Relaxed point defects in In3Al5O12 (Ia-3d)

Each is one defect in a periodic cell, named by the atoms that it adds and removes. Nearby atoms may have rearranged, and its site needn't be the most stable one. Unless it was free, the lattice is the bulk crystal's, which may come from another functional.

O in place of one Al atom (Al19In12O49, charge +1, atomic moments summing to 1.7 μB), loosely relaxed in r2SCAN:
80
Lattice="5.9167 5.9167 -5.9167 5.9167 5.9167 5.9167 5.9167 -5.9167 -5.9167" pbc="T T T"
O 11.442 0.614 -10.068
Al 10.289 0 -8.88
Al 14.805 3.011 -8.811
O 13.05 2.303 -8.549
O 9.165 1.167 -8.215
Al 11.846 2.936 -7.412
O 8.222 3.307 -7.104
O 7.667 -0.401 -6.452
O 6.499 -4.106 -6.26
O 11.24 1.762 -6.26
O 12.491 4.171 -6.341
Al 8.883 -1.52 -5.875
In 8.858 1.456 -5.933
Al 8.867 4.442 -5.922
In 14.775 4.46 -5.911
Al 5.92 -0.024 -5.845
O 6.573 1.746 -5.504
O 13.583 6.317 -5.392
O 10.058 -0.354 -5.28
O 7.695 5.62 -5.31
O 9.484 3.294 -4.752
O 8.363 -2.75 -4.7
O 14.138 2.61 -4.74
In 11.857 2.908 -4.452
In 5.879 -2.982 -4.442
Al 5.928 2.98 -4.433
O 11.648 5.163 -4.28
O 12.178 0.594 -4.155
O 6.252 -0.691 -4.109
O 8.533 1.177 -3.575
O 15.083 4.75 -3.63
O 9.22 6.929 -3.485
O 4.719 2.397 -3.311
O 7.13 3.614 -3.297
O 13.02 8.249 -3.326
In 4.429 0.001 -2.964
Al 7.39 0.001 -2.964
In 10.359 0.002 -2.963
Al 8.888 2.91 -3.032
Al 14.772 2.984 -2.978
In 7.277 5.916 -2.963
O 10.065 5.914 -2.963
In 13.243 5.916 -2.964
Al 14.772 8.851 -2.949
O 10.647 2.367 -2.652
O 4.72 -2.398 -2.617
O 13.02 3.585 -2.602
O 8.534 -1.173 -2.353
O 2.614 1.198 -2.361
O 9.214 4.894 -2.436
O 6.252 0.692 -1.818
O 5.525 5.304 -1.775
O 11.648 6.67 -1.649
In 5.879 2.982 -1.486
Al 11.802 3.003 -1.489
In 11.857 8.926 -1.475
O 8.359 2.749 -1.226
O 3.566 3.32 -1.208
O 9.484 8.54 -1.175
O 4.147 -0.367 -0.673
O 10.057 0.355 -0.645
O 7.694 6.216 -0.617
O 11.148 4.179 -0.357
Al 5.92 0.023 -0.084
In 2.944 1.464 -0.124
Al 8.882 1.52 -0.052
Al 11.82 0.021 -0.015
Al 5.903 5.896 0.004
Al 8.867 7.391 -0.005
In 8.86 4.455 0.111
O 5.23 1.737 0.347
O 6.499 4.107 0.333
O 11.24 10.072 0.332
O 10.064 6.284 0.661
O 9.481 2.598 1.197
Al 5.885 2.914 1.478
O 8.531 4.72 2.35
O 4.731 3.549 2.642
Al 7.395 5.917 2.953
O 6.26 5.324 4.144

O in place of one Al atom (Al19In12O49, charge -1), loosely relaxed in r2SCAN:
80
Lattice="5.9167 5.9167 -5.9167 5.9167 5.9167 5.9167 5.9167 -5.9167 -5.9167" pbc="T T T"
O 11.418 0.55 -10.077
Al 8.858 -2.937 -8.858
Al 10.252 -0.001 -8.877
Al 14.79 2.986 -8.826
O 12.994 2.305 -8.58
O 9.159 1.175 -8.205
Al 11.828 2.936 -7.425
O 8.214 3.311 -7.128
O 12.57 4.186 -6.506
O 7.708 -0.398 -6.405
O 6.485 -4.122 -6.229
O 11.255 1.794 -6.224
Al 8.914 -1.513 -5.857
Al 11.817 -0.004 -5.889
Al 5.945 0.051 -5.888
In 8.827 1.464 -5.91
Al 8.868 4.427 -5.931
In 14.738 4.477 -5.914
Al 11.896 5.874 -5.944
O 6.637 1.75 -5.361
O 7.658 5.56 -5.372
O 10.071 -0.337 -5.244
O 9.433 3.267 -4.764
O 8.317 -2.698 -4.704
O 14.127 2.596 -4.706
In 5.897 -2.949 -4.444
Al 5.906 2.992 -4.409
In 11.896 2.976 -4.429
O 11.862 5.058 -4.3
O 6.245 -0.672 -4.102
O 12.19 0.598 -4.136
O 15.062 4.741 -3.613
O 9.016 6.992 -3.583
O 8.555 1.208 -3.489
O 9.894 5.811 -3.4
O 13.068 8.27 -3.396
O 4.692 2.396 -3.3
O 7.074 3.621 -3.247
Al 7.393 0.015 -2.953
In 10.364 0.012 -2.956
Al 8.896 2.981 -3.018
Al 14.772 8.842 -2.962
In 4.447 0 -2.941
In 7.243 5.902 -2.942
In 13.125 5.91 -2.894
O 4.694 -2.384 -2.612
O 10.662 2.422 -2.649
O 13.087 3.529 -2.478
O 9.179 4.908 -2.497
O 8.564 -1.168 -2.412
O 2.634 1.167 -2.311
O 6.243 0.712 -1.811
O 5.487 5.35 -1.747
O 11.67 6.718 -1.624
In 5.869 2.953 -1.46
Al 11.807 3 -1.458
In 11.849 8.813 -1.484
O 8.395 2.804 -1.211
O 3.62 3.303 -1.163
O 9.402 8.558 -1.17
O 10.098 0.369 -0.682
O 4.177 -0.401 -0.641
O 7.686 6.213 -0.581
O 11.172 4.203 -0.345
Al 8.942 1.549 -0.084
In 2.958 1.439 -0.033
Al 8.853 7.402 0.005
In 8.919 4.484 0.086
O 6.461 4.104 0.327
O 11.207 10.03 0.302
O 7.731 0.438 0.419
O 5.244 1.69 0.38
O 10.074 6.323 0.667
O 9.54 2.603 1.188
Al 5.887 2.895 1.476
O 8.542 4.731 2.318
O 4.722 3.488 2.637
Al 7.405 5.909 2.963
O 6.255 5.299 4.123
Al 5.902 5.902 5.887

O in place of one Al atom (Al19In12O49, charge -3), loosely relaxed in r2SCAN:
80
Lattice="5.9167 5.9167 -5.9167 5.9167 5.9167 5.9167 5.9167 -5.9167 -5.9167" pbc="T T T"
O 11.486 0.587 -10.052
Al 10.328 -0.004 -8.865
Al 8.87 -2.957 -8.847
O 12.969 2.352 -8.535
O 9.167 1.173 -8.275
Al 11.781 2.919 -7.405
O 8.232 3.297 -7.099
O 7.706 -0.38 -6.485
O 12.526 4.097 -6.396
O 6.526 -4.154 -6.246
O 11.162 1.772 -6.23
Al 11.885 5.829 -5.965
Al 8.875 -1.508 -5.881
Al 11.809 -0.019 -5.878
In 8.836 1.46 -5.901
Al 8.886 4.429 -5.895
Al 5.939 5.897 -5.893
In 14.779 4.434 -5.834
O 6.599 1.724 -5.423
O 10.052 -0.358 -5.286
O 7.73 5.6 -5.262
O 13.673 6.188 -5.338
O 8.245 -2.629 -4.693
O 14.139 2.579 -4.664
O 9.442 3.283 -4.709
In 5.923 -2.973 -4.431
Al 5.899 2.939 -4.42
In 11.832 3.003 -4.423
O 11.672 5.086 -4.269
O 10.085 7.235 -4.28
O 6.263 -0.691 -4.186
O 12.149 0.623 -4.112
O 8.562 1.17 -3.587
O 15.145 4.696 -3.562
O 12.991 8.274 -3.369
O 4.706 2.349 -3.287
O 7.074 3.556 -3.305
O 9.151 7.216 -3.16
In 4.448 -0.05 -2.977
Al 7.398 -0.014 -3.031
In 13.076 5.912 -2.957
Al 8.826 -2.864 -2.88
In 10.368 -0.001 -2.919
Al 8.868 2.965 -2.925
In 7.507 5.857 -2.901
O 4.677 -2.398 -2.634
O 10.638 2.328 -2.592
O 13.061 3.525 -2.517
O 8.535 -1.139 -2.355
O 2.624 1.161 -2.332
O 9.055 4.624 -2.171
O 6.226 0.493 -1.882
O 5.566 5.315 -1.757
O 11.612 6.685 -1.658
In 5.982 2.996 -1.501
Al 11.812 2.962 -1.464
In 11.822 8.791 -1.485
O 8.199 2.463 -1.222
O 3.591 3.277 -1.148
O 9.429 8.644 -1.076
O 4.162 -0.408 -0.668
O 10.106 0.328 -0.608
O 7.634 6.305 -0.536
O 11.212 4.139 -0.33
In 2.94 1.455 -0.107
In 8.861 4.429 -0.069
Al 8.883 1.444 -0.012
Al 11.839 5.925 -0.019
Al 8.863 7.402 0.025
O 5.623 1.731 0.093
O 11.274 10.036 0.334
O 6.45 4.135 0.399
O 10.064 6.279 0.641
O 9.477 2.614 1.149
Al 5.747 2.809 1.472
O 8.533 4.724 2.325
O 4.715 3.644 2.678
Al 8.819 2.929 2.926
Al 7.395 5.9 2.949
O 6.309 5.316 4.179

O in place of one Al atom (Al19In12O49, charge +2, atomic moments summing to 0.8 μB), loosely relaxed in r2SCAN:
80
Lattice="5.9167 5.9167 -5.9167 5.9167 5.9167 5.9167 5.9167 -5.9167 -5.9167" pbc="T T T"
O 11.442 0.629 -10.062
Al 10.291 0 -8.88
Al 8.858 2.929 -8.848
O 13.078 2.301 -8.535
O 9.162 1.159 -8.207
Al 11.858 2.94 -7.406
O 8.228 3.315 -7.086
O 7.648 -0.411 -6.467
O 6.504 -4.095 -6.263
O 11.259 1.748 -6.269
O 12.464 4.181 -6.301
Al 8.877 -1.517 -5.877
In 8.854 1.453 -5.945
Al 8.88 4.452 -5.908
In 14.771 4.465 -5.898
Al 5.907 -0.049 -5.83
O 6.546 1.736 -5.544
O 13.564 6.328 -5.376
O 10.053 -0.349 -5.292
O 7.723 5.649 -5.271
O 14.145 2.603 -4.759
O 8.377 -2.75 -4.691
O 9.499 3.293 -4.743
In 11.862 2.866 -4.454
In 5.869 -2.99 -4.439
Al 5.94 2.976 -4.439
O 11.616 5.172 -4.282
O 12.19 0.579 -4.17
O 6.251 -0.704 -4.108
O 8.52 1.157 -3.606
O 15.079 4.758 -3.638
O 9.283 6.913 -3.448
O 4.731 2.406 -3.311
O 7.16 3.616 -3.309
O 13.003 8.242 -3.299
In 4.427 0 -2.964
Al 7.378 0.002 -2.964
In 10.367 0.002 -2.963
Al 8.885 2.851 -3.042
Al 14.775 2.988 -2.997
In 7.259 5.916 -2.963
O 10.076 5.912 -2.963
In 13.252 5.917 -2.964
Al 8.884 -2.846 -2.884
O 10.647 2.33 -2.656
O 4.732 -2.407 -2.617
O 13.003 3.592 -2.629
O 9.275 4.91 -2.475
O 2.611 1.208 -2.379
O 8.52 -1.153 -2.321
O 6.25 0.706 -1.819
O 5.524 5.288 -1.781
O 11.617 6.66 -1.646
In 5.87 2.991 -1.489
Al 11.792 3.006 -1.497
In 11.863 8.968 -1.474
O 8.375 2.749 -1.235
O 3.551 3.331 -1.224
O 9.499 8.54 -1.186
O 4.139 -0.353 -0.692
O 7.721 6.185 -0.656
O 10.053 0.35 -0.634
O 11.124 4.174 -0.364
In 2.926 1.486 -0.17
Al 5.906 0.049 -0.098
Al 11.82 0.036 -0.006
Al 8.876 1.517 -0.049
Al 5.903 5.881 -0.004
Al 8.879 7.381 -0.021
In 8.842 4.431 0.158
O 6.503 4.095 0.336
O 11.26 10.085 0.341
O 5.205 1.742 0.354
O 10.056 6.27 0.68
O 9.467 2.586 1.213
Al 5.874 2.911 1.487
O 8.528 4.709 2.368
O 4.73 3.587 2.646
Al 7.396 5.917 2.953
O 6.272 5.339 4.159

O in place of one Al atom (Al19In12O49, charge -2, atomic moments summing to 0.9 μB), loosely relaxed in r2SCAN:
80
Lattice="5.9167 5.9167 -5.9167 5.9167 5.9167 5.9167 5.9167 -5.9167 -5.9167" pbc="T T T"
O 11.494 0.576 -10.034
Al 10.313 -0.005 -8.861
O 13.005 2.414 -8.553
O 9.167 1.172 -8.258
Al 11.806 2.934 -7.404
O 8.233 3.302 -7.093
O 7.722 -0.403 -6.446
O 12.502 4.125 -6.355
O 6.518 -4.143 -6.254
O 11.169 1.778 -6.242
Al 8.911 -1.526 -5.873
Al 5.938 0.006 -5.934
Al 11.827 0.006 -5.887
In 8.84 1.454 -5.899
Al 8.887 4.433 -5.896
Al 5.932 5.899 -5.899
In 14.778 4.447 -5.839
O 6.608 1.712 -5.417
O 10.087 -0.38 -5.265
O 7.721 5.605 -5.282
O 13.627 6.233 -5.341
O 8.372 -2.739 -4.712
O 14.134 2.591 -4.685
O 9.462 3.294 -4.709
In 5.918 -2.982 -4.436
Al 5.889 2.926 -4.432
In 11.789 3.036 -4.423
O 11.597 5.183 -4.263
O 6.275 -0.698 -4.163
O 12.159 0.629 -4.123
O 9.99 6.841 -4.08
O 8.56 1.185 -3.59
O 15.124 4.718 -3.589
O 13.052 8.283 -3.386
O 4.692 2.338 -3.302
O 7.063 3.542 -3.309
O 9.091 7.101 -3.109
In 4.445 -0.037 -2.994
Al 7.401 0.005 -3.011
Al 14.769 2.97 -2.958
In 13.099 5.932 -2.96
Al 8.862 -2.869 -2.871
In 10.371 0.022 -2.932
Al 8.865 2.959 -2.921
In 7.418 5.766 -2.893
O 4.692 -2.39 -2.622
O 10.631 2.327 -2.583
O 13.024 3.565 -2.568
O 8.565 -1.132 -2.385
O 2.6 1.18 -2.34
O 9.059 4.621 -2.187
O 6.232 0.549 -1.848
O 5.537 5.293 -1.748
O 11.63 6.682 -1.666
In 5.952 2.96 -1.502
Al 11.811 2.978 -1.469
In 11.845 8.79 -1.484
O 8.175 2.457 -1.217
O 3.569 3.297 -1.198
O 9.442 8.645 -1.093
O 4.152 -0.387 -0.683
O 10.092 0.322 -0.584
O 7.632 6.335 -0.576
O 11.22 4.153 -0.328
Al 5.947 -0.041 -0.056
In 2.954 1.445 -0.139
In 8.89 4.447 -0.081
Al 8.884 1.458 -0.004
Al 8.864 7.411 0.015
O 5.426 1.788 0.186
O 11.28 10.034 0.329
O 6.542 4.165 0.361
O 10.069 6.285 0.632
O 9.504 2.621 1.152
Al 5.893 2.924 1.451
O 8.543 4.734 2.337
O 4.737 3.532 2.639
Al 8.855 2.941 2.942
Al 7.391 5.905 2.946
O 6.277 5.311 4.155

O in place of one In atom (Al20In11O49, charge +1, atomic moments summing to 1.8 μB), loosely relaxed in r2SCAN:
80
Lattice="5.9167 5.9167 -5.9167 5.9167 5.9167 5.9167 5.9167 -5.9167 -5.9167" pbc="T T T"
O 11.669 0.367 -10.059
Al 10.385 -0.091 -8.76
O 12.985 2.495 -8.608
O 9.319 1.21 -8.288
Al 11.821 2.967 -7.402
O 8.273 3.316 -7.085
O 7.702 -0.297 -6.606
O 11.202 1.768 -6.279
O 6.517 -4.199 -6.216
O 12.409 4.157 -6.242
Al 8.874 -1.435 -5.956
In 8.891 1.491 -5.939
Al 8.921 4.379 -5.872
In 14.722 4.438 -5.936
Al 11.798 5.931 -5.889
O 6.538 1.774 -5.619
O 10.039 -0.317 -5.268
O 13.576 6.273 -5.286
O 7.536 5.497 -5.235
O 8.255 -2.554 -4.761
O 14.178 2.641 -4.743
O 9.529 3.29 -4.682
Al 5.866 2.916 -4.485
In 5.968 -2.782 -4.435
In 11.842 2.938 -4.431
O 6.281 -0.566 -4.171
O 12.142 0.634 -4.147
O 11.463 5.312 -4.132
O 7.039 5.69 -3.874
O 9.288 7.174 -3.702
O 8.495 1.216 -3.565
O 15.139 4.746 -3.583
O 4.717 2.354 -3.302
O 7.145 3.376 -3.342
O 13.051 8.24 -3.282
Al 2.997 -2.946 -2.961
Al 8.835 -2.947 -2.975
In 4.419 0.032 -3
In 10.335 -0.015 -3.034
Al 14.777 2.964 -2.975
Al 10.289 5.915 -2.959
In 13.303 5.93 -2.983
Al 7.368 0.027 -2.93
Al 8.922 2.949 -2.904
O 4.713 -2.239 -2.573
O 10.648 2.275 -2.574
O 13.004 3.561 -2.625
O 2.603 1.183 -2.367
O 8.543 -1.142 -2.343
O 9.31 4.654 -2.266
O 6.192 0.594 -1.755
O 11.449 6.557 -1.792
O 5.481 5.147 -1.657
Al 11.843 2.929 -1.466
In 5.918 3.012 -1.46
In 11.795 8.82 -1.502
O 8.231 2.613 -1.152
O 3.523 3.3 -1.203
O 9.445 8.53 -1.217
O 10.015 0.335 -0.579
O 4.031 -0.269 -0.512
O 7.672 6.254 -0.49
O 11.269 4.156 -0.35
Al 11.719 -0.031 -0.183
Al 8.859 1.497 0.044
In 2.981 1.568 -0.02
In 8.832 4.474 -0.034
Al 5.932 5.905 -0.022
Al 11.831 5.94 -0.039
Al 8.866 7.399 -0.007
O 5.297 1.799 0.344
O 11.21 10.045 0.299
O 6.551 4.141 0.406
O 10.085 6.286 0.609
O 9.598 2.582 1.21
Al 5.934 2.95 1.508
O 8.535 4.72 2.305
O 4.722 3.569 2.621
Al 7.398 5.912 2.903
O 6.274 5.285 4.103

O in place of one In atom (Al20In11O49, charge -1), loosely relaxed in r2SCAN:
80
Lattice="5.9167 5.9167 -5.9167 5.9167 5.9167 5.9167 5.9167 -5.9167 -5.9167" pbc="T T T"
O 11.355 0.701 -10.199
Al 10.491 0.001 -8.882
Al 8.875 2.936 -8.872
Al 14.713 2.975 -8.821
O 13.005 2.472 -8.545
O 9.271 1.173 -8.261
Al 11.816 2.962 -7.404
O 8.241 3.252 -7.125
O 7.712 -0.365 -6.499
O 6.496 -4.105 -6.348
O 11.196 1.775 -6.252
O 12.45 4.152 -6.268
Al 8.855 4.44 -5.985
Al 8.903 -1.517 -5.899
Al 5.932 -0.004 -5.88
In 8.901 1.462 -5.936
In 14.814 4.451 -5.905
O 6.535 1.764 -5.58
O 7.676 5.622 -5.582
O 13.628 6.28 -5.336
O 10.055 -0.377 -5.224
O 9.442 3.329 -4.762
O 8.317 -2.711 -4.736
O 14.155 2.663 -4.718
In 11.839 2.956 -4.451
In 5.91 -3.071 -4.417
Al 5.899 2.951 -4.442
O 11.547 5.29 -4.171
O 6.284 -0.639 -4.132
O 12.084 0.677 -4.08
O 8.575 1.163 -3.571
O 15.191 4.74 -3.58
O 9.152 6.94 -3.516
O 4.695 2.33 -3.321
O 7.092 3.427 -3.302
O 13.024 8.202 -3.302
In 4.436 0 -2.963
Al 7.403 0.007 -2.954
In 10.333 -0.032 -2.965
Al 8.8 2.935 -3.021
Al 14.796 2.979 -2.97
Al 10.51 5.909 -2.965
In 13.426 5.914 -2.963
O 8.197 5.952 -2.929
O 4.695 -2.335 -2.611
O 10.597 2.586 -2.65
O 13.039 3.632 -2.612
O 2.582 1.191 -2.39
O 9.139 4.91 -2.402
O 8.551 -1.176 -2.341
O 6.286 0.662 -1.776
O 11.55 6.524 -1.758
O 5.454 5.222 -1.656
Al 11.816 3.045 -1.495
In 5.916 3.07 -1.512
In 11.842 8.875 -1.469
O 8.321 2.711 -1.19
O 3.546 3.263 -1.195
O 9.446 8.494 -1.168
O 4.18 -0.38 -0.676
O 10.053 0.371 -0.715
O 11.172 4.19 -0.341
O 7.671 6.208 -0.316
In 2.884 1.449 -0.134
Al 5.928 0.002 -0.039
Al 11.822 0.022 -0.007
Al 8.904 1.511 -0.03
Al 5.901 5.891 -0.005
In 8.798 4.461 0.126
Al 8.856 7.389 0.06
O 11.194 10.057 0.327
O 5.233 1.711 0.367
O 6.486 4.093 0.415
O 10.097 6.288 0.658
O 9.449 2.65 1.188
Al 5.889 2.874 1.492
O 8.497 4.725 2.381
O 4.678 3.387 2.644
Al 7.347 5.917 2.955
O 6.186 5.235 4.087

O in place of one In atom (Al20In11O49, charge -3), loosely relaxed in r2SCAN:
80
Lattice="5.9167 5.9167 -5.9167 5.9167 5.9167 5.9167 5.9167 -5.9167 -5.9167" pbc="T T T"
O 11.777 0.105 -10.062
O 10.809 1.266 -10.077
Al 10.412 -0.004 -8.814
O 13.048 2.505 -8.555
O 9.157 1.153 -8.184
Al 11.853 2.96 -7.409
O 8.284 3.256 -7.094
O 7.702 -0.393 -6.529
O 11.216 1.771 -6.283
O 6.537 -4.171 -6.23
O 12.475 4.128 -6.235
Al 8.961 4.409 -5.965
Al 6.012 5.829 -5.989
Al 8.94 -1.484 -5.936
Al 5.928 -0.025 -5.92
In 8.886 1.454 -5.92
In 14.833 4.424 -5.923
O 6.562 1.72 -5.59
O 7.759 5.546 -5.599
O 13.656 6.232 -5.284
O 10.067 -0.338 -5.231
O 8.289 -2.562 -4.724
O 14.217 2.635 -4.729
O 9.549 3.298 -4.733
In 6.069 -2.844 -4.406
Al 5.948 2.919 -4.449
In 11.83 2.951 -4.432
O 6.292 -0.591 -4.134
O 12.173 0.664 -4.144
O 11.505 5.316 -4.142
O 9.386 7.184 -3.686
O 8.575 1.172 -3.609
O 15.159 4.724 -3.544
O 4.729 2.329 -3.318
O 7.133 3.41 -3.308
O 12.986 8.233 -3.255
Al 7.443 0.009 -2.952
In 10.364 -0.009 -2.97
Al 10.276 5.893 -2.965
Al 8.891 8.819 -2.973
In 4.442 0.001 -2.934
Al 2.976 2.953 -2.946
Al 8.882 2.97 -2.942
In 13.315 5.895 -2.945
O 4.714 -2.324 -2.596
O 10.671 2.276 -2.596
O 13.013 3.559 -2.615
O 2.61 1.207 -2.355
O 8.581 -1.171 -2.317
O 9.387 4.602 -2.247
O 6.294 0.582 -1.781
O 11.477 6.485 -1.765
O 5.362 5.186 -1.598
Al 11.837 2.928 -1.457
In 5.978 3.039 -1.507
In 11.811 8.798 -1.5
O 8.278 2.512 -1.207
O 3.54 3.215 -1.159
O 9.49 8.487 -1.199
O 4.241 -0.363 -0.629
O 10.108 0.309 -0.589
O 7.675 6.253 -0.469
O 11.289 4.109 -0.282
In 8.82 4.46 -0.115
Al 5.967 0.007 -0.003
Al 5.933 5.907 -0.015
Al 8.878 7.373 0.013
In 2.961 1.434 0.086
Al 8.944 1.476 0.058
O 11.243 9.952 0.249
O 5.397 1.789 0.278
O 6.561 4.151 0.406
O 10.093 6.25 0.621
O 9.246 2.789 1.164
Al 5.922 2.939 1.484
O 8.541 4.769 2.447
O 4.741 3.586 2.612
Al 8.86 2.974 2.968
Al 7.39 5.948 2.955
O 6.225 5.285 4.076

O in place of one In atom (Al20In11O49, charge +2, atomic moments summing to 2.6 μB), loosely relaxed in r2SCAN:
80
Lattice="5.9167 5.9167 -5.9167 5.9167 5.9167 5.9167 5.9167 -5.9167 -5.9167" pbc="T T T"
O 11.679 0.368 -10.056
Al 10.384 -0.075 -8.777
O 12.989 2.484 -8.61
O 9.32 1.21 -8.276
Al 11.822 2.967 -7.404
O 8.264 3.319 -7.082
O 7.701 -0.297 -6.596
O 11.214 1.763 -6.274
O 6.514 -4.2 -6.221
O 12.411 4.162 -6.248
Al 8.874 -1.431 -5.953
Al 11.812 -0.011 -5.902
In 8.874 1.496 -5.931
Al 8.923 4.382 -5.875
In 14.719 4.443 -5.937
Al 11.797 5.927 -5.883
O 6.517 1.769 -5.616
O 10.041 -0.316 -5.26
O 13.571 6.273 -5.28
O 7.541 5.505 -5.237
O 8.266 -2.576 -4.778
O 14.171 2.638 -4.743
O 9.527 3.291 -4.686
Al 5.86 2.922 -4.486
In 5.968 -2.795 -4.432
In 11.839 2.961 -4.432
O 6.266 -0.565 -4.17
O 12.171 0.634 -4.156
O 11.464 5.304 -4.131
O 7.05 5.69 -3.88
O 9.287 7.165 -3.682
O 8.493 1.22 -3.569
O 15.152 4.749 -3.592
O 4.717 2.341 -3.305
O 7.139 3.381 -3.34
O 13.053 8.243 -3.284
Al 2.995 -2.947 -2.952
Al 8.826 -2.925 -2.974
In 4.418 0.022 -2.985
In 10.329 -0.006 -3.014
Al 14.784 2.974 -2.983
In 13.309 5.932 -2.979
Al 7.363 0.033 -2.935
Al 8.921 2.949 -2.913
Al 10.307 5.894 -2.947
O 4.713 -2.241 -2.572
O 10.654 2.277 -2.586
O 13.015 3.568 -2.617
O 8.536 -1.138 -2.353
O 2.604 1.196 -2.35
O 9.291 4.66 -2.266
O 11.452 6.555 -1.789
O 6.197 0.61 -1.747
O 5.512 5.173 -1.655
Al 11.845 2.931 -1.469
In 5.943 2.96 -1.464
In 11.802 8.821 -1.503
O 8.237 2.608 -1.152
O 3.573 3.341 -1.219
O 9.434 8.533 -1.225
O 10.012 0.332 -0.59
O 4.031 -0.264 -0.518
O 7.642 6.248 -0.492
O 11.258 4.152 -0.348
Al 11.717 -0.031 -0.186
In 2.968 1.572 -0.062
Al 8.859 1.487 0.046
In 8.872 4.43 -0.021
Al 11.829 5.935 -0.04
Al 8.868 7.42 -0.013
O 11.208 10.048 0.293
O 5.277 1.796 0.364
O 6.553 4.143 0.39
O 10.044 6.266 0.595
O 9.598 2.575 1.214
Al 5.937 2.954 1.51
O 8.535 4.72 2.302
O 4.713 3.559 2.619
Al 7.409 5.914 2.917
O 6.265 5.289 4.094

O in place of one In atom (Al20In11O49, charge -2, atomic moments summing to 0.9 μB), loosely relaxed in r2SCAN:
80
Lattice="5.9167 5.9167 -5.9167 5.9167 5.9167 5.9167 5.9167 -5.9167 -5.9167" pbc="T T T"
O 11.452 0.049 -10.149
O 11.646 1.229 -9.397
Al 10.349 -0.103 -8.714
O 13.112 2.626 -8.462
O 9.199 1.158 -8.294
Al 11.823 2.973 -7.375
O 8.302 3.263 -7.124
O 7.719 -0.344 -6.559
O 11.184 1.751 -6.295
O 6.444 -4.16 -6.191
O 12.435 4.135 -6.209
Al 8.91 4.43 -5.957
Al 8.911 -1.486 -5.942
In 8.887 1.471 -5.905
In 14.81 4.407 -5.927
O 6.558 1.759 -5.606
O 7.698 5.572 -5.551
O 13.637 6.229 -5.298
O 10.056 -0.354 -5.238
O 8.252 -2.552 -4.719
O 14.196 2.627 -4.746
O 9.522 3.316 -4.736
In 6.036 -2.746 -4.438
Al 5.932 2.937 -4.447
In 11.812 2.947 -4.43
O 6.289 -0.554 -4.153
O 12.166 0.65 -4.169
O 11.479 5.33 -4.143
O 9.347 7.193 -3.678
O 8.561 1.185 -3.606
O 15.096 4.696 -3.515
O 4.712 2.336 -3.314
O 7.12 3.411 -3.301
O 13.034 8.233 -3.309
Al 2.989 -2.976 -2.987
In 4.442 0.028 -2.951
Al 7.438 0.016 -2.953
In 10.362 0.001 -3.01
Al 10.259 5.909 -2.963
In 13.281 5.899 -2.971
Al 8.936 8.845 -2.977
Al 8.868 2.988 -2.947
O 4.74 -2.316 -2.615
O 10.642 2.261 -2.602
O 12.978 3.526 -2.623
O 2.592 1.153 -2.391
O 8.594 -1.154 -2.324
O 9.39 4.606 -2.245
O 6.285 0.578 -1.776
O 11.477 6.526 -1.788
O 5.361 5.098 -1.571
Al 11.796 2.932 -1.463
In 5.981 3 -1.504
In 11.834 8.814 -1.51
O 8.26 2.551 -1.179
O 3.468 3.184 -1.156
O 9.53 8.507 -1.197
O 4.194 -0.35 -0.635
O 10.089 0.305 -0.59
O 7.672 6.254 -0.497
O 11.294 4.164 -0.321
In 8.847 4.461 -0.098
Al 5.931 0.003 0.001
Al 8.909 1.46 0.013
Al 5.943 5.883 -0.018
Al 11.842 5.938 -0.03
Al 8.872 7.38 -0.016
In 2.945 1.441 0.099
O 5.375 1.791 0.275
O 11.239 9.997 0.266
O 6.6 4.14 0.416
O 10.093 6.272 0.609
O 9.526 2.616 1.171
Al 5.932 2.934 1.471
O 8.565 4.712 2.325
O 4.757 3.582 2.599
Al 7.401 5.89 2.88
Al 8.851 8.835 2.968
O 6.241 5.267 4.039
Al 5.984 5.846 5.765

Al in place of one O atom (Al21In12O47, charge +1), loosely relaxed in r2SCAN:
80
Lattice="5.9167 5.9167 -5.9167 5.9167 5.9167 5.9167 5.9167 -5.9167 -5.9167" pbc="T T T"
O 11.461 0.626 -10.11
Al 10.327 -0.036 -8.962
Al 8.894 2.9 -8.862
O 13.05 2.282 -8.534
O 9.234 1.13 -8.246
Al 11.875 2.921 -7.389
O 8.268 3.236 -7.096
O 7.704 -0.304 -6.475
O 12.51 4.224 -6.41
O 6.553 -4.189 -6.263
O 11.386 1.571 -6.325
Al 8.828 4.436 -5.955
In 14.752 4.435 -5.955
Al 8.855 -1.5 -5.934
Al 5.957 -0.044 -5.869
In 8.815 1.47 -5.843
O 6.52 1.755 -5.543
O 10.083 -0.368 -5.344
O 7.656 5.561 -5.321
O 13.594 6.266 -5.294
Al 12.713 1.58 -4.883
O 8.239 -2.621 -4.751
O 9.33 3.356 -4.671
In 5.923 -2.981 -4.419
Al 5.889 2.944 -4.431
In 11.453 3.454 -4.214
O 6.283 -0.666 -4.101
O 11.427 5.514 -4.122
O 15.114 4.69 -3.651
O 8.561 1.166 -3.569
O 9.191 7.123 -3.636
O 4.711 2.302 -3.3
O 7.086 3.537 -3.3
O 13.027 8.219 -3.303
In 7.378 5.894 -3.143
In 10.425 0.023 -2.969
In 4.448 -0.044 -2.939
Al 7.428 -0.036 -2.945
Al 8.795 2.943 -2.877
Al 2.96 2.961 -2.924
In 13.326 5.926 -2.911
Al 10.295 6.023 -2.875
O 4.732 -2.417 -2.586
O 8.598 -1.201 -2.367
O 10.507 2.422 -2.394
O 13.102 3.691 -2.423
O 2.594 1.162 -2.326
O 9.127 4.835 -2.253
O 5.614 5.207 -1.943
O 6.277 0.639 -1.8
O 11.477 6.533 -1.705
In 5.917 2.852 -1.515
In 11.842 8.865 -1.482
Al 11.86 2.953 -1.426
O 3.628 3.314 -1.193
O 9.532 8.501 -1.238
O 8.184 2.616 -1.14
O 4.145 -0.375 -0.624
O 10.05 0.316 -0.641
O 11.24 4.125 -0.284
Al 5.78 5.659 -0.259
O 7.642 6.347 -0.25
Al 5.941 0.031 -0.053
Al 11.8 -0.016 -0.02
In 2.955 1.482 -0.029
Al 8.878 1.46 -0.009
Al 9.112 7.345 -0.042
In 8.893 4.391 0.07
O 5.289 1.763 0.301
O 6.516 4.111 0.306
O 11.186 10.042 0.352
O 10.129 6.162 0.656
O 9.495 2.579 1.196
O 8.396 8.389 1.18
Al 5.923 2.915 1.462
O 8.54 4.684 2.375
O 4.745 3.542 2.583
Al 2.969 2.965 2.917
Al 7.372 5.854 2.987
O 6.279 5.211 4.182
